Relaxed crystal structures

VCo (Fd-3m), relaxed in r2SCAN:
{"group": "Fd-3m", "origin": 1, "cell": {"a": 5.739}, "sites": [["V", "8a", 0, 0, 0], ["Co", "8b", 0.5, 0.5, 0.5]]}
